Relaxed structures from a DFT study of an O vacancy holding one H in amorphous In-Ga-Sn-Zn oxide (In:Ga:Sn:Zn = 2:1:1:2)

They can include metastable forms and reference structures, such as a clean host or a free molecule. Learned potentials proposed many of the starting structures, and made any amorphous part.

A periodic cell (Ga10HIn20O84Sn10Zn20, charge +1), relaxed in r2SCAN:
145
Lattice="12.0688 0 0 0 12.0688 0 0 0 12.0688" pbc="T T T"
Zn 7.247 5.38 0.046
Ga 9.309 8.174 0.128
O 4.74 1.745 0.305
In 0.934 11.896 0.253
O 5.483 4.295 0.583
O 2.323 4.198 0.74
O 5.467 11.182 0.735
O 9.53 1.99 0.841
Ga 0.594 8.092 0.799
O 0.426 1.856 0.863
O 7.485 8.865 0.92
O 10.786 11.691 0.875
O 0.924 9.889 1.027
O 8.889 4.583 1.282
Zn 5.864 7.782 1.286
O 3.947 6.449 1.397
O 2.903 11.69 1.414
Sn 3.003 9.623 1.848
O 11.921 6.748 1.87
O 9.864 8.947 1.861
Zn 1.646 2.891 1.979
In 10.791 5.001 2.104
Sn 10.891 1.233 2.176
Ga 5.087 5.174 2.22
O 6.701 6.169 2.221
In 5.208 1.818 2.301
In 1.988 5.886 2.282
O 1.949 8.001 2.428
Zn 11.485 10.461 2.363
Zn 8.517 3.19 2.548
O 4.901 9.001 2.6
Ga 8.204 9.326 2.593
Zn 5.611 10.84 2.664
O 0.4 0.096 2.828
O 7.53 10.973 2.903
O 7.229 1.851 2.985
O 0.647 4.319 2.984
O 3.006 2.167 3.076
Zn 10.884 7.847 3.143
O 10.571 3.005 3.169
O 5.295 3.656 3.285
In 2.352 0.211 3.595
O 4.758 0.223 3.607
O 9.852 6.31 3.64
O 3.395 5.174 3.727
Ga 8.007 0.417 3.833
O 9.836 0.37 3.763
O 2.619 10.23 3.751
Sn 7.787 6.259 4.011
O 7.584 8.307 3.974
O 11.655 9.381 4.011
O 8.14 4.225 4.291
Ga 3.622 3.381 4.37
Ga 11.998 3.499 4.508
In 1.58 8.627 4.574
O 0.941 6.623 4.738
In 5.349 8.416 4.672
Zn 6.537 3.129 4.793
O 5.936 6.383 4.872
O 0.293 1.807 5.106
Zn 11.18 6.339 5.319
O 7.095 0.452 5.434
O 3.464 7.794 5.419
Ga 5.115 0.303 5.471
Zn 10.619 0.998 5.496
O 4.803 2.384 5.511
O 2.051 3.656 5.537
O 5.446 10.336 5.535
In 2.657 5.79 5.648
O 2.699 0.398 5.685
O 10.974 4.479 5.711
Zn 10.857 9.917 5.689
Zn 7.285 10.57 6.004
O 8.431 6.195 6.07
O 8.969 9.741 6.237
O 9.25 2.138 6.287
Sn 8.999 4.134 6.264
O 10.969 7.933 6.451
O 11.257 11.573 6.635
Sn 1.664 1.916 6.658
O 6.878 3.899 6.658
O 1.482 9.224 6.689
In 6.14 5.884 6.925
Zn 8.935 7.864 6.858
Zn 2.354 10.966 6.922
O 4.108 5.111 7.166
O 4.939 0.528 7.336
O 5.634 7.882 7.435
In 3.563 8.13 7.516
Zn 8.22 1.083 7.57
In 5.162 2.702 7.698
O 1.856 6.604 7.653
O 12.041 2.189 7.863
Sn 0.311 7.94 7.89
O 7.393 11.248 7.949
O 2.965 2.67 8.052
O 1.626 0.244 8.15
O 3.711 10.201 8.222
O 9.444 4.491 8.255
In 9.293 10.301 8.354
Sn 11.666 0.285 8.467
O 7.062 2.151 8.649
Sn 5.496 11.165 8.619
In 2.592 4.752 8.663
O 8.348 8.277 8.741
Zn 11.066 3.596 8.759
O 9.681 0.398 8.894
O 7.056 5.837 8.886
O 11.044 6.897 9.026
Zn 7.67 3.992 9.092
Zn 9.048 6.458 9.327
Zn 2.932 1.093 9.471
In 6.27 7.738 9.499
O 0.903 9.044 9.473
O 0.645 4.55 9.588
O 3.755 7.845 9.627
O 5.048 3.161 9.9
O 6.004 9.783 10.006
O 4.898 0.327 10.115
In 2.784 9.672 10.148
H 8.676 9.021 10.161
Zn 11.271 9.681 10.267
O 10.699 2.585 10.529
O 3.429 5.232 10.488
O 11.751 11.713 10.45
In 6.508 1.862 10.697
In 11.932 6.245 10.756
O 2.43 2.337 10.861
O 8.963 9.613 10.925
O 2.555 11.601 10.901
O 7.887 3.636 11.023
O 7.8 0.318 11.229
In 9.864 0.623 11.164
In 0.618 3.234 11.303
O 8.728 6.637 11.339
Sn 3.679 6.953 11.484
O 5.749 7.044 11.474
Sn 3.924 3.576 11.553
O 11.178 8.176 11.634
In 7.049 10.51 11.672
Ga 9.574 3.564 11.831
O 1.59 6.967 11.752
Ga 4.1 12.064 11.944
O 11.239 4.678 12.047
O 3.487 8.975 12.062

A periodic cell (Ga10HIn20O84Sn10Zn20, charge +1), relaxed in HSE06:
145
Lattice="12.0688 0 0 0 12.0688 0 0 0 12.0688" pbc="T T T"
Zn 7.287 5.355 0.029
O 3.457 8.963 0.003
Ga 9.316 8.184 0.12
O 4.724 1.748 0.328
In 0.93 11.879 0.251
O 5.516 4.3 0.537
O 5.464 11.181 0.716
O 9.551 1.967 0.825
O 2.369 4.189 0.759
Ga 0.593 8.084 0.789
O 0.446 1.846 0.858
O 7.465 8.88 0.913
O 10.819 11.696 0.877
O 0.923 9.876 1.045
O 8.911 4.563 1.269
Zn 5.864 7.781 1.278
O 3.959 6.429 1.39
O 2.899 11.668 1.421
O 9.849 8.941 1.847
O 11.927 6.749 1.866
Sn 2.986 9.611 1.853
Zn 1.656 2.892 1.982
In 10.798 5.014 2.086
Sn 10.906 1.237 2.162
Ga 5.126 5.162 2.163
O 6.712 6.174 2.236
In 5.188 1.817 2.321
In 2.013 5.878 2.291
O 1.958 7.982 2.437
Zn 11.515 10.476 2.391
Zn 8.529 3.197 2.567
O 4.882 9.005 2.6
Ga 8.194 9.327 2.574
Zn 5.613 10.837 2.641
O 0.402 0.12 2.848
O 7.534 10.977 2.88
O 7.213 1.865 2.974
O 0.645 4.329 2.98
O 2.998 2.154 3.099
O 10.578 3.016 3.131
Zn 10.879 7.854 3.121
O 5.26 3.67 3.256
In 2.352 0.201 3.608
O 4.76 0.215 3.611
O 9.847 6.316 3.626
O 9.83 0.407 3.737
O 2.592 10.221 3.745
Ga 8.005 0.425 3.796
O 3.363 5.176 3.772
Sn 7.793 6.279 4.025
O 7.583 8.312 3.955
O 11.651 9.373 4.022
O 8.126 4.246 4.292
Ga 3.599 3.384 4.382
Ga 11.969 3.512 4.491
In 1.578 8.62 4.585
In 5.329 8.413 4.655
Zn 6.512 3.184 4.781
O 0.928 6.637 4.776
O 5.96 6.415 4.903
O 0.267 1.844 5.116
Zn 11.16 6.346 5.328
O 7.121 0.42 5.406
O 3.463 7.799 5.441
Ga 5.178 0.279 5.455
Zn 10.604 1.014 5.491
O 4.815 2.391 5.499
O 5.47 10.313 5.517
O 2.056 3.652 5.565
O 2.631 0.405 5.692
O 10.944 4.483 5.689
In 2.638 5.795 5.666
Zn 10.873 9.911 5.717
Zn 7.304 10.559 6.012
O 8.457 6.198 6.06
O 9.227 2.157 6.281
Sn 8.984 4.145 6.263
O 8.982 9.729 6.255
O 10.981 7.931 6.483
O 11.246 11.594 6.639
Sn 1.643 1.923 6.657
O 6.87 3.924 6.659
O 1.474 9.221 6.695
In 6.117 5.886 6.945
Zn 8.944 7.861 6.88
Zn 2.34 10.973 6.942
O 4.09 5.122 7.173
O 4.951 0.505 7.306
O 5.612 7.862 7.479
In 3.558 8.13 7.532
Zn 8.239 1.09 7.593
In 5.151 2.673 7.684
O 1.856 6.604 7.666
O 12.041 2.183 7.865
Sn 0.325 7.934 7.901
O 2.966 2.665 8.042
O 7.394 11.242 7.958
O 1.607 0.249 8.166
O 9.444 4.484 8.244
O 3.718 10.202 8.231
In 9.309 10.296 8.361
Sn 11.656 0.287 8.467
O 7.038 2.154 8.63
Sn 5.498 11.166 8.618
In 2.604 4.745 8.673
Zn 11.07 3.595 8.76
O 8.339 8.268 8.755
O 9.688 0.427 8.904
O 7.051 5.837 8.889
O 11.073 6.879 9.034
Zn 7.667 3.993 9.08
Zn 9.053 6.468 9.346
Zn 2.916 1.098 9.476
In 6.28 7.741 9.506
O 0.922 9.036 9.468
O 0.664 4.542 9.596
O 3.716 7.85 9.637
O 5.045 3.139 9.904
O 6.003 9.787 9.996
O 4.9 0.325 10.108
H 8.659 9.028 10.166
In 2.787 9.675 10.154
Zn 11.27 9.673 10.215
O 11.755 11.729 10.445
O 10.721 2.583 10.534
O 3.439 5.228 10.493
In 6.516 1.855 10.676
In 11.951 6.234 10.757
O 2.435 2.356 10.859
O 8.93 9.605 10.938
O 2.559 11.595 10.915
O 7.912 3.611 11.004
O 7.804 0.32 11.225
In 9.872 0.615 11.159
In 0.622 3.222 11.301
O 8.731 6.639 11.352
Sn 3.937 3.574 11.549
Sn 3.672 6.954 11.48
O 5.724 7.069 11.46
O 11.183 8.173 11.62
In 7.039 10.515 11.658
Ga 9.591 3.541 11.829
O 1.592 6.953 11.757
Ga 4.095 0.002 11.952
O 11.257 4.672 12.041

A periodic cell (Ga10HIn20O84Sn10Zn20, charge +1), relaxed in r2SCAN:
145
Lattice="12.0688 0 0 0 12.0688 0 0 0 12.0688" pbc="T T T"
O 11.28 4.704 0.018
O 4.744 1.744 0.318
In 0.974 11.917 0.308
O 5.575 4.305 0.463
O 5.537 11.152 0.665
O 2.39 4.185 0.762
Ga 0.607 8.067 0.832
O 0.459 1.87 0.902
O 9.54 2.019 0.922
O 7.544 8.883 0.854
O 10.833 11.736 0.921
O 0.933 9.878 1.02
Zn 5.908 7.82 1.231
O 8.913 4.611 1.26
O 3.967 6.413 1.39
O 2.958 11.676 1.427
O 9.914 9.003 1.844
Sn 3.018 9.616 1.849
O 11.966 6.735 1.923
Zn 1.694 2.892 1.995
In 10.818 4.997 2.139
Ga 5.184 5.161 2.08
Sn 10.945 1.261 2.236
O 6.739 6.206 2.167
In 5.184 1.795 2.323
In 2.035 5.88 2.332
O 1.985 7.995 2.438
Zn 11.474 10.448 2.369
Zn 8.536 3.174 2.507
Ga 8.251 9.339 2.549
O 4.932 9.001 2.571
Zn 5.646 10.842 2.582
O 0.442 0.069 2.831
O 7.551 10.977 2.879
O 7.208 1.866 3.024
O 0.695 4.311 2.99
O 3.015 2.139 3.117
Zn 10.884 7.868 3.123
O 10.614 3.024 3.209
O 5.257 3.689 3.199
In 2.364 0.183 3.627
O 4.778 0.172 3.607
O 9.872 6.328 3.642
Ga 8.022 0.416 3.81
O 9.848 0.362 3.762
O 3.361 5.168 3.835
O 2.657 10.207 3.768
O 7.6 8.319 3.922
Sn 7.801 6.271 3.962
O 11.678 9.377 4.032
O 8.151 4.244 4.208
Ga 3.592 3.391 4.389
Ga 0.05 3.515 4.558
In 5.346 8.414 4.634
In 1.593 8.62 4.591
Zn 6.509 3.211 4.71
O 0.958 6.624 4.758
O 5.967 6.401 4.866
O 0.312 1.766 5.086
Zn 11.201 6.348 5.313
O 7.09 0.383 5.42
O 3.491 7.778 5.441
Ga 5.056 0.254 5.475
Zn 10.624 1.014 5.497
O 4.803 2.396 5.472
O 1.975 3.633 5.581
O 5.45 10.298 5.609
O 2.755 0.372 5.716
O 11.01 4.481 5.7
In 2.647 5.784 5.71
Zn 10.826 9.921 5.693
O 8.45 6.155 6.011
Zn 7.301 10.505 6.04
O 9.208 2.144 6.169
Sn 9.028 4.138 6.193
O 8.969 9.707 6.246
O 11.014 7.942 6.46
O 6.908 3.888 6.571
O 11.294 11.579 6.561
Sn 1.599 1.844 6.699
Zn 8.957 7.83 6.705
O 1.547 9.19 6.728
In 6.153 5.862 6.917
Zn 2.378 10.947 6.955
Zn 7.821 1.182 7.122
O 4.14 4.975 7.185
O 5.024 0.54 7.326
O 5.628 7.822 7.503
In 3.589 8.163 7.533
In 5.09 2.769 7.667
O 1.88 6.572 7.669
O 11.951 2.055 7.868
Sn 0.34 7.932 7.91
O 7.503 11.305 8.017
O 2.909 2.617 8.064
O 1.58 0.185 8.164
O 9.485 4.465 8.206
O 3.744 10.227 8.263
Sn 11.575 0.112 8.459
O 7.021 2.152 8.559
O 8.345 8.089 8.563
In 9.196 9.986 8.592
Sn 5.544 11.166 8.627
In 2.572 4.717 8.682
Zn 11.043 3.481 8.793
H 8.869 0.287 8.866
O 7.042 5.742 8.869
Zn 7.733 3.931 9.028
O 11.083 6.885 9.024
O 9.67 0.807 9.051
Zn 9.103 6.381 9.247
Zn 2.875 1.064 9.485
In 6.395 7.685 9.51
O 0.801 9.146 9.461
O 0.635 4.518 9.589
O 3.616 7.864 9.631
O 5.028 3.14 9.873
O 6.149 9.756 9.946
O 4.928 0.312 10.118
In 2.715 9.685 10.158
O 3.434 5.228 10.486
Zn 11.262 9.756 10.477
O 11.746 11.753 10.488
In 6.519 1.891 10.643
O 10.758 2.604 10.625
In 11.944 6.233 10.762
O 2.438 2.339 10.867
O 9.179 9.875 10.95
O 2.564 11.615 10.921
O 7.952 3.629 10.971
O 7.82 0.403 11.22
O 8.682 6.711 11.227
In 9.894 0.635 11.289
In 0.648 3.251 11.34
O 5.729 7.074 11.444
Sn 3.946 3.568 11.54
Sn 3.669 6.964 11.469
In 7.175 10.545 11.603
O 11.192 8.126 11.663
Ga 9.611 3.574 11.849
O 1.596 6.967 11.755
Ga 4.151 12.048 11.929
Zn 7.317 5.387 12.017
Ga 9.29 8.288 12.035
O 3.49 8.982 12.061

A periodic cell (Ga10HIn20O84Sn10Zn20, charge +1), relaxed in HSE06:
145
Lattice="12.0688 0 0 0 12.0688 0 0 0 12.0688" pbc="T T T"
O 11.298 4.69 0.015
O 4.723 1.75 0.343
In 0.972 11.899 0.321
O 5.605 4.309 0.425
O 5.538 11.153 0.645
O 2.443 4.178 0.784
Ga 0.606 8.058 0.829
O 0.481 1.859 0.897
O 9.556 1.995 0.91
O 7.531 8.896 0.85
O 10.861 11.741 0.922
O 0.929 9.865 1.046
O 8.935 4.59 1.242
Zn 5.908 7.815 1.22
O 3.985 6.404 1.374
O 2.957 11.652 1.435
O 9.902 9.006 1.841
O 11.972 6.734 1.924
Sn 3.003 9.603 1.855
Zn 1.708 2.892 1.993
Ga 5.215 5.154 2.033
In 10.829 5.004 2.126
Sn 10.96 1.267 2.225
O 6.747 6.209 2.183
In 5.166 1.804 2.341
In 2.066 5.87 2.332
Zn 11.488 10.457 2.395
Zn 8.552 3.177 2.522
O 1.998 7.974 2.45
Ga 8.238 9.34 2.537
O 4.915 9.006 2.57
Zn 5.644 10.843 2.559
O 0.444 0.087 2.843
O 7.548 10.977 2.877
O 7.196 1.875 3.007
O 0.704 4.319 2.985
O 3.007 2.127 3.14
Zn 10.88 7.872 3.106
O 10.628 3.034 3.171
O 5.231 3.704 3.175
In 2.363 0.173 3.641
O 4.781 0.172 3.611
O 9.869 6.331 3.621
O 9.841 0.396 3.738
Ga 8.018 0.428 3.777
O 2.633 10.197 3.764
O 3.337 5.166 3.873
O 7.593 8.318 3.903
Sn 7.809 6.284 3.972
O 11.678 9.366 4.046
O 8.141 4.26 4.204
Ga 3.57 3.39 4.405
Ga 0.05 3.529 4.551
In 5.33 8.404 4.615
In 1.593 8.61 4.602
Zn 6.484 3.266 4.704
O 0.95 6.637 4.794
O 5.996 6.429 4.903
O 0.288 1.792 5.094
Zn 11.187 6.352 5.321
O 7.11 0.369 5.401
Ga 5.119 0.217 5.458
Zn 10.611 1.024 5.491
O 4.808 2.418 5.469
O 3.498 7.777 5.464
O 1.964 3.628 5.595
O 5.472 10.276 5.583
O 2.689 0.378 5.723
O 10.991 4.481 5.676
In 2.631 5.787 5.728
Zn 10.84 9.914 5.72
O 8.494 6.159 5.991
Zn 7.317 10.496 6.035
O 9.191 2.161 6.161
Sn 9.022 4.147 6.186
O 8.975 9.688 6.241
O 11.032 7.941 6.494
O 6.916 3.922 6.569
O 11.269 11.593 6.579
Sn 1.576 1.844 6.696
Zn 8.971 7.822 6.724
O 1.556 9.178 6.741
In 6.129 5.861 6.941
Zn 2.364 10.952 6.975
Zn 7.819 1.184 7.114
O 4.13 4.963 7.199
O 5.025 0.518 7.297
In 3.583 8.17 7.549
O 5.603 7.796 7.559
In 5.064 2.754 7.654
O 1.876 6.559 7.677
O 11.95 2.051 7.868
Sn 0.357 7.92 7.924
O 7.491 11.306 8.008
O 2.895 2.612 8.053
O 1.557 0.187 8.18
O 9.49 4.459 8.19
O 3.749 10.232 8.276
Sn 11.563 0.12 8.465
O 6.989 2.161 8.53
O 8.355 8.1 8.573
In 9.202 9.995 8.573
Sn 5.54 11.172 8.629
In 2.577 4.71 8.697
Zn 11.048 3.482 8.793
H 8.883 0.284 8.868
O 7.058 5.753 8.869
Zn 7.736 3.934 9.006
O 11.112 6.87 9.04
O 9.669 0.816 9.057
Zn 9.117 6.394 9.26
Zn 2.848 1.073 9.491
In 6.426 7.691 9.521
O 0.798 9.149 9.453
O 0.65 4.512 9.602
O 3.532 7.872 9.635
O 5.026 3.122 9.876
O 6.16 9.765 9.93
O 4.931 0.312 10.114
In 2.696 9.699 10.162
O 3.446 5.228 10.49
Zn 11.244 9.748 10.451
O 11.739 11.753 10.481
In 6.53 1.885 10.612
O 10.776 2.591 10.627
In 11.957 6.221 10.774
O 2.443 2.367 10.86
O 7.979 3.605 10.947
O 2.561 11.619 10.938
O 9.168 9.88 10.972
O 7.821 0.406 11.211
O 8.677 6.726 11.236
In 9.897 0.615 11.29
In 0.648 3.234 11.335
O 5.694 7.117 11.42
Sn 3.96 3.57 11.537
Sn 3.656 6.973 11.459
In 7.172 10.549 11.588
O 11.195 8.119 11.662
Ga 9.626 3.542 11.846
O 1.595 6.946 11.769
Ga 4.149 12.057 11.937
Zn 7.368 5.355 12.007
Ga 9.293 8.304 12.041
O 3.448 8.978 12.066
